Relaxed structures from a DFT study of As substituting for Si at the (101) twin boundary in C54 TiSi2

They can include metastable forms and reference structures, such as a clean host or a free molecule. Learned potentials proposed many of the starting structures, and made any amorphous part.

A periodic cell (AsSi111Ti56), relaxed in r2SCAN with the first 20 atoms held:
168
Lattice="8.228 4.885 0 -8.228 4.885 0 0 0 28.9399" pbc="T T T"
Si 2.457 2.661 0
Ti -3.067 2.868 0
Si -0.41 2.869 0
Si -6.571 5.103 0
Si 1.657 5.103 0
Si -3.704 5.312 0
Ti -1.047 5.31 0
Si 4.524 5.312 0
Ti 7.181 5.31 0
Si 2.457 7.546 0
Ti -3.067 7.753 0
Si -0.41 7.754 0
Ti 1.037 1.695 1.979
Ti -5.151 4.137 1.979
Ti 3.077 4.137 1.979
Ti 1.037 6.58 1.979
Ti 1.037 1.695 26.961
Ti -5.151 4.137 26.961
Ti 3.077 4.137 26.961
Ti 1.037 6.58 26.961
Si 0.29 4.135 2.037
Si -4.404 6.577 2.038
Si 3.824 6.577 2.037
Si 0.289 9.02 2.038
Si -1.76 1.706 2.067
Si -2.354 4.148 2.067
Si 5.874 4.148 2.067
Si -1.76 6.591 2.067
Si -0.306 0.542 4.127
Si -3.808 2.983 4.125
Ti -1.03 2.982 4.129
Si 1.76 2.956 4.094
Si 4.419 2.984 4.126
Si -5.875 5.398 4.093
Ti -3.085 5.424 4.128
Si -0.306 5.427 4.126
Si 2.353 5.398 4.093
Ti 5.143 5.425 4.129
Si 1.76 7.841 4.093
Ti -1.03 7.868 4.128
Si -2.363 1.823 6.203
Si 0.309 1.805 6.193
Si -4.428 4.247 6.189
Ti 1.026 4.247 6.172
Si 3.803 4.248 6.192
Si -1.753 4.265 6.201
Si 6.474 4.266 6.201
Ti -5.143 6.688 6.172
Si -2.359 6.707 6.199
Si 0.311 6.691 6.191
Ti 3.085 6.689 6.174
Ti 1.027 9.133 6.173
Si -3.799 5.53 8.245
Ti -1.031 0.651 8.288
Ti -3.087 3.093 8.289
Si -0.313 3.09 8.261
Si 2.356 3.078 8.253
Ti 5.146 3.094 8.281
Si -6.477 5.52 8.262
Ti -1.027 5.535 8.287
Si 1.752 5.518 8.256
Si 4.42 5.534 8.264
Si -0.309 7.976 8.259
Si 2.36 7.962 8.259
Ti 1.031 1.912 10.342
Ti -5.147 4.365 10.341
Si 0.295 4.356 10.326
Ti 3.079 4.357 10.333
Si -4.375 6.82 10.279
Ti 1.029 6.799 10.331
Si 3.81 6.799 10.335
Si 0.274 9.233 10.326
Si -1.768 1.946 10.363
Si -2.357 4.386 10.367
Si 5.87 4.386 10.366
Si -1.752 6.828 10.365
Si -0.354 0.756 12.436
Si -3.819 3.189 12.438
Si 4.406 3.206 12.423
Si 1.729 3.258 12.382
As -5.88 5.627 12.397
Si -0.29 5.64 12.431
Si 2.38 5.628 12.403
Si 1.737 8 12.418
Ti -1.039 3.196 12.477
Ti -3.089 5.64 12.476
Ti 5.142 5.637 12.483
Ti -1.038 8.079 12.483
Si 0.376 2.025 14.489
Ti 3.063 2.007 14.458
Si -2.456 2.223 14.474
Si -4.467 4.436 14.535
Ti -7.173 4.466 14.464
Ti 1.044 4.462 14.476
Si 3.711 4.454 14.476
Si -1.663 4.662 14.472
Si 6.554 4.654 14.476
Si 0.398 6.903 14.486
Ti 3.069 6.904 14.475
Si -2.457 7.095 14.47
Si -0.291 0.747 16.519
Si -3.814 3.185 16.543
Ti -1.037 3.19 16.464
Si 1.761 3.185 16.545
Si 4.409 3.189 16.513
Si -5.872 5.631 16.543
Ti -3.066 5.633 16.474
Si -0.287 5.634 16.522
Si 2.357 5.628 16.545
Ti 5.152 5.631 16.46
Ti -1.039 8.075 16.458
Si 1.759 8.072 16.544
Si -1.759 1.931 18.575
Ti 1.032 1.907 18.606
Si 0.309 4.347 18.609
Ti 3.085 4.348 18.606
Ti -5.144 4.35 18.608
Si -2.349 4.374 18.581
Si 5.874 4.374 18.573
Si -4.418 6.788 18.607
Si -1.758 6.818 18.576
Ti 1.031 6.792 18.608
Si 3.804 6.787 18.615
Si 0.306 9.232 18.608
Ti -1.027 0.642 20.653
Ti -3.086 3.084 20.655
Si -0.31 3.083 20.676
Si 2.363 3.068 20.682
Ti 5.143 3.085 20.653
Si -6.475 5.511 20.683
Si -3.801 5.526 20.675
Ti -1.025 5.528 20.654
Si 1.753 5.51 20.683
Si 4.428 5.524 20.676
Si -0.31 7.969 20.675
Si 2.362 7.953 20.683
Si -2.36 1.817 22.738
Si 0.312 1.801 22.746
Si -4.424 4.244 22.745
Si 3.803 4.243 22.746
Si -1.752 4.26 22.738
Si 6.476 4.26 22.738
Si -2.361 6.702 22.738
Si 0.312 6.686 22.746
Ti 1.028 4.242 22.768
Ti -5.14 6.684 22.768
Ti 3.088 6.684 22.768
Ti 1.028 9.127 22.768
Si -0.306 0.539 24.813
Si -3.807 2.981 24.813
Ti -1.029 2.979 24.811
Si 1.761 2.953 24.847
Si 4.421 2.981 24.813
Si -5.874 5.396 24.847
Ti -3.084 5.422 24.811
Si -0.306 5.424 24.813
Si 2.354 5.396 24.847
Ti 5.144 5.421 24.811
Si 1.761 7.838 24.847
Ti -1.029 7.864 24.811
Si -1.758 1.704 26.873
Si -2.355 4.147 26.873
Si 0.29 4.135 26.903
Si 5.872 4.147 26.873
Si -4.404 6.577 26.903
Si -1.758 6.59 26.873
Si 3.824 6.577 26.903
Si 0.291 9.02 26.903

A periodic cell (AsSi111Ti56), relaxed in r2SCAN with the first 20 atoms held:
168
Lattice="8.228 4.885 0 -8.228 4.885 0 0 0 28.9399" pbc="T T T"
Si 2.457 2.661 0
Ti -3.067 2.868 0
Si -0.41 2.869 0
Si -6.571 5.103 0
Si 1.657 5.103 0
Si -3.704 5.312 0
Ti -1.047 5.31 0
Si 4.524 5.312 0
Ti 7.181 5.31 0
Si 2.457 7.546 0
Ti -3.067 7.753 0
Si -0.41 7.754 0
Ti 1.037 1.695 1.979
Ti -5.151 4.137 1.979
Ti 3.077 4.137 1.979
Ti 1.037 6.58 1.979
Ti 1.037 1.695 26.961
Ti -5.151 4.137 26.961
Ti 3.077 4.137 26.961
Ti 1.037 6.58 26.961
Si 0.29 4.135 2.037
Si -4.404 6.577 2.037
Si 3.824 6.577 2.037
Si 0.29 9.02 2.037
Si -1.76 1.705 2.066
Si -2.354 4.148 2.066
Si 5.874 4.148 2.066
Si -1.76 6.59 2.066
Si -0.306 0.54 4.125
Si -3.808 2.983 4.125
Ti -1.029 2.981 4.127
Si 1.761 2.954 4.092
Si 4.42 2.983 4.125
Si -5.875 5.396 4.092
Ti -3.085 5.424 4.127
Si -0.306 5.425 4.125
Si 2.353 5.396 4.092
Ti 5.143 5.423 4.127
Si 1.762 7.839 4.092
Ti -1.029 7.866 4.127
Si -2.36 1.82 6.198
Si 0.311 1.803 6.19
Si -4.425 4.246 6.191
Ti 1.027 4.243 6.17
Si 3.803 4.246 6.192
Si -1.753 4.263 6.199
Si 6.473 4.263 6.198
Ti -5.14 6.687 6.17
Si -2.36 6.705 6.2
Si 0.313 6.686 6.189
Ti 3.088 6.686 6.169
Ti 1.026 9.128 6.17
Ti -1.027 0.645 8.28
Ti -3.088 3.09 8.281
Si -0.309 3.086 8.259
Si 2.361 3.072 8.255
Ti 5.142 3.089 8.284
Si -6.472 5.513 8.252
Si -3.804 5.531 8.26
Ti -1.027 5.531 8.283
Si 1.753 5.513 8.253
Si 4.424 5.53 8.26
Si -0.315 7.969 8.255
Si 2.362 7.954 8.253
Si -1.771 1.944 10.347
Ti 1.027 1.907 10.328
Si 0.304 4.349 10.326
Ti -5.143 4.352 10.327
Ti 3.091 4.358 10.327
Si -4.416 6.793 10.33
Ti 1.031 6.791 10.332
Si 3.807 6.796 10.329
Si 0.323 9.224 10.302
Si -2.355 4.384 10.355
Si 5.875 4.38 10.36
Si -1.754 6.824 10.363
Si -0.312 0.725 12.333
Si 1.804 3.22 12.35
Si -3.831 3.199 12.418
Si 4.412 3.196 12.426
Si -5.863 5.629 12.381
Si -0.291 5.629 12.428
Si 2.362 5.646 12.392
Si 1.755 8.076 12.396
Ti -1.043 3.184 12.464
Ti -3.071 5.636 12.471
Ti 5.156 5.64 12.468
Ti -1.039 8.075 12.484
As 0.365 2.024 14.47
Ti 3.045 2.027 14.47
Si -2.503 2.226 14.47
Ti 1.047 4.449 14.47
Ti -7.19 4.474 14.469
Si -4.512 4.472 14.47
Si 3.716 4.468 14.47
Si -1.683 4.646 14.47
Si 6.523 4.645 14.47
Si 0.406 6.899 14.47
Ti 3.062 6.915 14.47
Si -2.465 7.095 14.47
Si -3.83 3.199 16.52
Ti -1.043 3.184 16.476
Si 4.413 3.196 16.513
Ti -3.071 5.636 16.469
Si -0.292 5.629 16.512
Si 2.363 5.646 16.548
Ti 5.155 5.64 16.472
Ti -1.038 8.075 16.456
Si 1.754 8.077 16.543
Si -0.313 0.725 16.606
Si 1.802 3.22 16.59
Si -5.862 5.629 16.559
Si -1.771 1.944 18.592
Ti 1.027 1.908 18.612
Ti -5.143 4.353 18.613
Si -2.355 4.384 18.584
Si 0.305 4.35 18.614
Ti 3.091 4.359 18.612
Si 5.875 4.38 18.579
Si -4.417 6.794 18.609
Si -1.754 6.824 18.576
Ti 1.031 6.792 18.608
Si 3.807 6.796 18.611
Si 0.324 9.224 18.638
Ti -1.027 0.645 20.66
Ti -3.088 3.09 20.659
Si -0.309 3.086 20.681
Si 2.361 3.072 20.684
Ti 5.142 3.089 20.656
Si -6.473 5.514 20.688
Si -3.804 5.531 20.679
Ti -1.027 5.531 20.657
Si 1.752 5.514 20.686
Si 4.424 5.53 20.679
Si -0.315 7.968 20.685
Si 2.363 7.954 20.687
Si -2.36 1.82 22.741
Si 0.312 1.803 22.75
Si -4.425 4.246 22.749
Si 3.803 4.246 22.748
Si -1.753 4.263 22.741
Si 6.474 4.263 22.741
Si -2.361 6.705 22.74
Ti 1.028 4.244 22.77
Ti -5.141 6.688 22.77
Si 0.313 6.687 22.751
Ti 3.087 6.687 22.771
Ti 1.027 9.129 22.77
Si -0.306 0.54 24.815
Si -3.808 2.983 24.815
Ti -1.029 2.98 24.813
Si 1.761 2.954 24.848
Si 4.42 2.983 24.815
Si -5.875 5.397 24.848
Ti -3.085 5.423 24.813
Si -0.307 5.425 24.815
Si 2.353 5.397 24.848
Ti 5.143 5.423 24.813
Si 1.761 7.84 24.848
Ti -1.029 7.865 24.813
Si -1.759 1.705 26.874
Si -2.355 4.148 26.873
Si 0.291 4.135 26.904
Si 5.873 4.147 26.874
Si -4.404 6.578 26.903
Si -1.759 6.59 26.874
Si 3.824 6.578 26.903
Si 0.291 9.02 26.904

A periodic cell (AsSi111Ti56), relaxed in r2SCAN with the first 20 atoms held:
168
Lattice="8.228 4.885 0 -8.228 4.885 0 0 0 28.9399" pbc="T T T"
Si 2.457 2.661 0
Ti -3.067 2.868 0
Si -0.41 2.869 0
Si -6.571 5.103 0
Si 1.657 5.103 0
Si -3.704 5.312 0
Ti -1.047 5.31 0
Si 4.524 5.312 0
Ti 7.181 5.31 0
Si 2.457 7.546 0
Ti -3.067 7.753 0
Si -0.41 7.754 0
Ti 1.037 1.695 1.979
Ti -5.151 4.137 1.979
Ti 3.077 4.137 1.979
Ti 1.037 6.58 1.979
Ti 1.037 1.695 26.961
Ti -5.151 4.137 26.961
Ti 3.077 4.137 26.961
Ti 1.037 6.58 26.961
Si 0.29 4.135 2.037
Si -4.404 6.577 2.037
Si 3.824 6.577 2.037
Si 0.29 9.02 2.036
Si -1.76 1.705 2.065
Si -2.354 4.148 2.066
Si 5.874 4.148 2.066
Si -1.76 6.59 2.065
Si -0.306 0.541 4.124
Si -3.808 2.984 4.124
Ti -1.029 2.981 4.126
Si 1.761 2.954 4.091
Si 4.42 2.984 4.124
Si -5.876 5.397 4.091
Ti -3.086 5.424 4.126
Si -0.306 5.426 4.125
Si 2.353 5.397 4.091
Ti 5.143 5.424 4.125
Si 1.761 7.839 4.091
Ti -1.029 7.866 4.126
Si -2.361 1.821 6.197
Si 0.313 1.804 6.188
Si -4.426 4.247 6.19
Ti 1.026 4.244 6.167
Si 3.802 4.247 6.19
Si -1.754 4.264 6.196
Si 6.474 4.264 6.197
Ti -5.141 6.687 6.168
Si -2.361 6.707 6.197
Si 0.312 6.689 6.19
Ti 3.088 6.688 6.167
Ti 1.026 9.13 6.168
Si 1.756 5.513 8.248
Ti -1.027 0.646 8.279
Ti -3.089 3.091 8.278
Si -0.314 3.087 8.253
Si 2.361 3.071 8.252
Ti 5.14 3.089 8.28
Si -6.476 5.514 8.254
Si -3.804 5.531 8.259
Ti -1.028 5.532 8.278
Si 4.425 5.531 8.258
Si -0.311 7.973 8.259
Si 2.361 7.957 8.252
Si -1.763 1.939 10.347
Ti 1.029 1.912 10.328
Ti -5.148 4.355 10.328
Si 0.315 4.352 10.305
Ti 3.085 4.354 10.328
Si -4.424 6.792 10.324
Ti 1.036 6.799 10.32
Si 3.807 6.796 10.324
Si 0.304 9.236 10.328
Si -2.36 4.383 10.358
Si 5.874 4.379 10.354
Si -1.759 6.824 10.354
Si -0.288 0.752 12.413
Si -3.852 3.191 12.407
Ti -1.04 3.194 12.446
Si 1.753 3.191 12.399
Si 4.393 3.194 12.407
Si -5.874 5.633 12.395
Si 2.366 5.634 12.395
Si -0.238 5.665 12.356
Si 1.75 8.074 12.398
Ti -3.066 5.635 12.481
Ti 5.153 5.637 12.454
Ti -1.048 8.078 12.473
Si 0.392 2.019 14.47
Ti 3.069 2.023 14.47
Si -2.451 2.151 14.47
Ti -7.196 4.467 14.47
Si -4.556 4.465 14.47
Ti 1.023 4.471 14.47
Si 3.713 4.464 14.47
As -1.682 4.584 14.47
Si 6.577 4.668 14.47
Si 0.395 6.909 14.47
Ti 3.073 6.907 14.47
Si -2.496 7.177 14.47
Si -0.289 0.752 16.526
Si -3.851 3.19 16.532
Ti -1.04 3.194 16.494
Si 1.752 3.191 16.541
Si 4.394 3.194 16.532
Si -5.872 5.633 16.544
Ti -3.067 5.634 16.458
Si 2.367 5.634 16.544
Ti 5.153 5.637 16.485
Ti -1.048 8.078 16.466
Si 1.749 8.074 16.542
Si -0.239 5.665 16.583
Si -1.763 1.938 18.592
Ti 1.03 1.913 18.611
Ti -5.148 4.355 18.611
Si -2.36 4.382 18.581
Si 0.315 4.352 18.635
Ti 3.085 4.354 18.611
Si 5.874 4.378 18.585
Si -4.424 6.792 18.615
Si -1.759 6.824 18.585
Ti 1.036 6.799 18.619
Si 3.807 6.796 18.616
Si 0.305 9.236 18.612
Ti -1.027 0.646 20.661
Ti -3.088 3.09 20.661
Si -0.314 3.087 20.687
Si 2.361 3.071 20.687
Ti 5.141 3.089 20.659
Si -6.477 5.514 20.686
Si -3.804 5.53 20.68
Ti -1.028 5.532 20.662
Si 1.755 5.514 20.692
Si 4.426 5.53 20.682
Si -0.311 7.972 20.681
Si 2.361 7.957 20.688
Si -2.361 1.82 22.743
Si -4.426 4.247 22.75
Si 3.802 4.247 22.75
Si -1.754 4.263 22.743
Si 6.475 4.263 22.743
Si -2.361 6.706 22.742
Si 0.313 1.804 22.751
Ti 1.027 4.245 22.773
Ti -5.141 6.687 22.771
Si 0.312 6.69 22.75
Ti 3.088 6.688 22.772
Ti 1.027 9.131 22.772
Si -0.307 0.54 24.816
Si -3.808 2.983 24.816
Ti -1.029 2.981 24.814
Si 1.761 2.955 24.849
Si 4.42 2.983 24.816
Si -5.875 5.397 24.849
Ti -3.086 5.423 24.814
Si -0.306 5.426 24.815
Si 2.353 5.397 24.849
Ti 5.143 5.423 24.814
Si 1.761 7.84 24.849
Ti -1.029 7.866 24.814
Si -1.759 1.705 26.874
Si -2.355 4.148 26.874
Si 0.291 4.135 26.904
Si 5.873 4.148 26.874
Si -4.405 6.578 26.904
Si -1.759 6.59 26.874
Si 3.823 6.578 26.904
Si 0.291 9.02 26.904

A periodic cell (AsSi111Ti56), relaxed in r2SCAN with the first 20 atoms held:
168
Lattice="8.228 4.885 0 -8.228 4.885 0 0 0 28.9399" pbc="T T T"
Si 2.457 2.661 0
Ti -3.067 2.868 0
Si -0.41 2.869 0
Si -6.571 5.103 0
Si 1.657 5.103 0
Si -3.704 5.312 0
Ti -1.047 5.31 0
Si 4.524 5.312 0
Ti 7.181 5.31 0
Si 2.457 7.546 0
Ti -3.067 7.753 0
Si -0.41 7.754 0
Ti 1.037 1.695 1.979
Ti -5.151 4.137 1.979
Ti 3.077 4.137 1.979
Ti 1.037 6.58 1.979
Ti 1.037 1.695 26.961
Ti -5.151 4.137 26.961
Ti 3.077 4.137 26.961
Ti 1.037 6.58 26.961
Si 0.291 4.135 2.037
Si -4.403 6.577 2.037
Si 3.824 6.577 2.037
Si 0.291 9.02 2.036
Si -1.76 1.705 2.066
Si -2.353 4.148 2.066
Si 5.875 4.148 2.066
Si -1.76 6.59 2.066
Si -0.305 0.54 4.122
Si -3.807 2.984 4.125
Ti -1.027 2.98 4.126
Si 1.764 2.955 4.091
Si 4.422 2.984 4.125
Si -5.873 5.397 4.092
Ti -3.083 5.425 4.127
Si -0.303 5.425 4.125
Si 2.355 5.397 4.092
Ti 5.145 5.424 4.127
Si 1.763 7.84 4.091
Ti -1.027 7.866 4.127
Si -2.357 1.82 6.198
Si 0.319 1.801 6.184
Si -4.421 4.247 6.191
Ti 1.03 4.245 6.169
Si 3.807 4.247 6.19
Si -1.752 4.264 6.196
Si 6.478 4.265 6.199
Ti -5.138 6.688 6.169
Si -2.357 6.708 6.199
Si 0.314 6.689 6.189
Ti 3.091 6.689 6.17
Ti 1.031 9.13 6.17
Si -0.319 3.076 8.235
Si 1.769 5.524 8.246
Ti -1.022 0.645 8.285
Ti -3.081 3.09 8.283
Si 2.365 3.074 8.254
Ti 5.141 3.094 8.281
Si -6.473 5.517 8.255
Si -3.801 5.532 8.261
Ti -1.018 5.53 8.277
Si 4.428 5.533 8.262
Si -0.302 7.973 8.257
Si 2.369 7.962 8.254
Si 0.34 4.332 10.249
Ti 1.038 1.907 10.333
Ti -5.138 4.355 10.332
Si -2.354 4.382 10.347
Ti 3.089 4.356 10.331
Si -4.42 6.793 10.332
Ti 1.038 6.791 10.335
Si 3.823 6.797 10.33
Si -1.794 6.859 10.31
Si 0.314 9.232 10.332
Si -1.748 1.946 10.365
Si 5.873 4.399 10.355
Si -0.284 0.753 12.426
Si -3.814 3.199 12.43
Si 1.795 3.174 12.401
Si 4.412 3.193 12.434
Si -5.864 5.628 12.401
As -0.26 5.643 12.418
Si 2.436 5.631 12.401
Si 1.792 8.081 12.402
Ti -1.034 3.209 12.489
Ti -3.041 5.637 12.47
Ti 5.17 5.636 12.479
Ti -1.036 8.064 12.472
Si 0.401 2.027 14.471
Ti 3.068 2.023 14.476
Si -2.443 2.198 14.479
Ti -7.179 4.469 14.47
Si -4.506 4.47 14.479
Ti 1.043 4.472 14.46
Si 3.719 4.462 14.482
Si -1.742 4.625 14.532
Si 6.568 4.643 14.471
Ti 3.076 6.909 14.475
Si -2.469 7.091 14.491
Si 0.435 6.928 14.552
Si -0.293 0.748 16.512
Si -3.827 3.191 16.526
Ti -1.042 3.183 16.481
Si 1.748 3.19 16.543
Si 4.395 3.196 16.527
Si -5.879 5.634 16.548
Ti -3.097 5.638 16.498
Si -0.316 5.629 16.525
Si 2.353 5.629 16.546
Ti 5.149 5.634 16.47
Ti -1.047 8.077 16.475
Si 1.762 8.08 16.553
Si -1.766 1.93 18.585
Ti 1.022 1.911 18.609
Si 0.303 4.35 18.613
Ti -5.148 4.353 18.612
Si -2.358 4.373 18.588
Ti 3.077 4.355 18.612
Si 5.867 4.377 18.583
Si -4.43 6.795 18.617
Si -1.769 6.819 18.586
Ti 1.024 6.794 18.61
Si 3.801 6.792 18.614
Si 0.3 9.235 18.609
Ti -1.031 0.644 20.659
Ti -3.092 3.086 20.661
Si -0.316 3.085 20.679
Si 2.356 3.072 20.686
Ti 5.135 3.088 20.66
Si -6.48 5.514 20.684
Si -3.808 5.528 20.681
Ti -1.03 5.53 20.659
Si 1.748 5.514 20.686
Si 4.421 5.528 20.679
Si -0.315 7.971 20.678
Si 2.356 7.956 20.686
Si -2.364 1.819 22.742
Si 0.309 1.803 22.748
Si -4.429 4.246 22.749
Si 3.799 4.246 22.749
Si -1.756 4.261 22.741
Si 6.472 4.261 22.742
Si -2.364 6.704 22.741
Si 0.308 6.689 22.748
Ti 1.023 4.244 22.77
Ti -5.144 6.687 22.77
Ti 3.084 6.687 22.77
Ti 1.023 9.129 22.77
Si -0.308 0.54 24.815
Si -3.809 2.982 24.815
Ti -1.031 2.98 24.813
Si 1.759 2.955 24.848
Si 4.418 2.982 24.815
Si -5.877 5.397 24.849
Ti -3.087 5.422 24.814
Si -0.308 5.425 24.815
Si 2.351 5.397 24.849
Ti 5.141 5.422 24.814
Si 1.759 7.84 24.848
Ti -1.031 7.865 24.813
Si -1.759 1.705 26.874
Si -2.356 4.147 26.874
Si 0.29 4.135 26.903
Si 5.872 4.147 26.874
Si -4.405 6.578 26.904
Si -1.759 6.59 26.874
Si 3.823 6.578 26.904
Si 0.29 9.02 26.903

A slab (AsSi111Ti56), relaxed in r2SCAN with the first 20 atoms held:
168
Lattice="8.228 4.885 0 -8.228 4.885 0 0 0 39.89" pbc="T T F"
Ti 1.039 1.684 16.907
Ti -5.15 4.126 16.907
Ti 3.078 4.126 16.907
Ti 1.039 6.569 16.907
Si 2.454 2.659 18.899
Ti -3.07 2.854 18.903
Si -0.406 2.855 18.904
Si -6.565 5.101 18.899
Si 1.663 5.101 18.899
Si -3.705 5.297 18.904
Ti -1.041 5.296 18.903
Si 4.523 5.297 18.904
Ti 7.187 5.296 18.903
Si 2.454 7.544 18.899
Ti -3.07 7.739 18.903
Si -0.406 7.74 18.904
Ti 1.041 1.681 20.889
Ti -5.151 4.123 20.889
Ti 3.077 4.123 20.889
Ti 1.041 6.566 20.889
Si -5.646 5.58 6.353
Si -0.524 5.703 6.38
Si 2.739 6.171 6.447
Si 1.499 8.294 6.443
Si -0.333 0.769 6.492
Si -3.636 3.206 6.52
Ti -1.066 3.205 6.527
Ti -3.054 5.625 6.485
Ti 5.254 5.64 6.506
Ti -1.062 8.102 6.499
Si 4.588 3.207 6.57
Si 1.329 4.15 6.588
Ti 1.052 1.947 8.393
Ti -5.146 4.312 8.507
Ti 3.104 4.38 8.471
Si -4.457 6.784 8.482
Si -1.768 6.78 8.542
Ti 1.043 6.762 8.468
Si 0.306 9.248 8.549
Si -1.735 1.894 8.569
Si -2.361 4.349 8.562
Si 5.911 4.338 8.57
Si 3.882 6.788 8.593
Si 0.2 4.335 8.693
Ti -1.028 0.617 10.64
Ti -3.079 3.071 10.637
Si 2.377 3.103 10.587
Ti 5.148 3.065 10.622
Si -3.832 5.519 10.615
Ti -1.033 5.509 10.629
Si 1.763 5.537 10.613
Si -6.487 5.553 10.574
Si -0.293 7.947 10.628
Si 2.359 7.974 10.616
Si -0.297 3.044 10.683
Si 4.426 5.503 10.651
Si -2.361 1.795 12.706
Si 0.324 1.79 12.72
Si -4.42 4.242 12.692
Si -1.752 4.242 12.707
Ti 1.036 4.235 12.7
Si 3.802 4.235 12.7
Si 6.481 4.234 12.705
Ti -5.146 6.682 12.694
Si -2.371 6.685 12.701
Si 0.312 6.679 12.702
Ti 3.089 6.681 12.704
Ti 1.031 9.127 12.692
Si -0.305 0.518 14.772
Si 1.764 2.948 14.793
Si -3.811 2.966 14.767
Ti -1.029 2.961 14.774
Si 4.42 2.964 14.766
Si -5.87 5.389 14.787
Ti -3.082 5.405 14.773
Si -0.304 5.407 14.767
Si 2.357 5.389 14.791
Ti 5.145 5.405 14.773
Ti -1.03 7.845 14.774
Si 1.759 7.832 14.787
Si -1.758 1.691 16.837
Si -2.354 4.133 16.836
Si 5.874 4.132 16.836
Si -1.757 6.575 16.837
Si 0.293 4.123 16.862
Si -4.403 6.565 16.863
Si 3.825 6.566 16.862
Si 0.293 9.008 16.864
Si 0.291 4.122 20.943
Si -4.401 6.564 20.944
Si 3.827 6.564 20.944
Si 0.292 9.007 20.942
Si -1.757 1.691 20.973
Si -2.355 4.133 20.973
Si 5.875 4.133 20.972
Si -1.756 6.576 20.972
Si -0.304 0.525 23.037
Si 1.762 2.938 23.003
Si -3.805 2.969 23.038
Ti -1.029 2.967 23.038
Si 4.424 2.967 23.036
Si -5.869 5.382 23.005
Ti -3.079 5.41 23.041
Si -0.304 5.412 23.038
Si 2.356 5.382 23.003
Ti 5.148 5.408 23.038
Si 1.762 7.825 23.004
Ti -1.029 7.851 23.038
Si -2.358 1.809 25.111
Si 0.313 1.788 25.105
Si -4.418 4.232 25.111
Ti 1.034 4.227 25.084
Si 3.805 4.228 25.103
Si -1.746 4.252 25.117
Si 6.481 4.252 25.116
Ti -5.141 6.671 25.085
Si -2.362 6.695 25.12
Si 0.311 6.674 25.106
Ti 3.087 6.672 25.082
Ti 1.033 9.114 25.085
Ti -1.031 0.634 27.208
Ti -3.073 3.073 27.203
Si -0.304 3.072 27.175
Si 2.371 3.053 27.173
Ti 5.149 3.079 27.214
Si -6.481 5.501 27.173
Si -3.805 5.518 27.188
Ti -1.024 5.523 27.208
Si 1.755 5.499 27.163
Si 4.442 5.511 27.161
Si 2.363 7.942 27.162
Si -0.31 7.962 27.182
Ti -5.151 4.332 29.243
Si 0.31 4.329 29.236
Ti 3.091 4.338 29.239
Ti 1.042 6.778 29.241
Si 3.811 6.76 29.196
Si -1.734 1.947 29.301
Ti 1.023 1.885 29.254
Si -2.345 4.382 29.277
Si 5.845 4.397 29.32
Si -4.41 6.778 29.275
Si -1.744 6.83 29.301
Si 0.295 9.212 29.262
Si -3.904 3.165 31.18
Si -0.289 0.709 31.33
Si 1.813 3.182 31.28
Si -5.89 5.615 31.296
Si -0.233 5.621 31.306
Si 2.394 5.606 31.308
Si 1.746 8.053 31.338
Ti -0.985 3.178 31.445
Si 4.461 3.197 31.374
Ti -3.06 5.596 31.415
Ti 5.189 5.673 31.491
Ti -1.054 8.029 31.458
Ti 2.997 2.029 33.345
Si -2.777 2.955 33.285
Ti 1.102 4.445 33.351
Ti -7.196 4.531 33.393
Si -4.649 4.514 33.423
Si 3.689 4.454 33.374
Si -1.389 4.968 33.441
Ti 3.068 6.899 33.363
Si 0.511 6.924 33.46
Si -2.731 6.986 33.587
As 0.458 2.08 33.752
Si -1.181 8.595 34.05
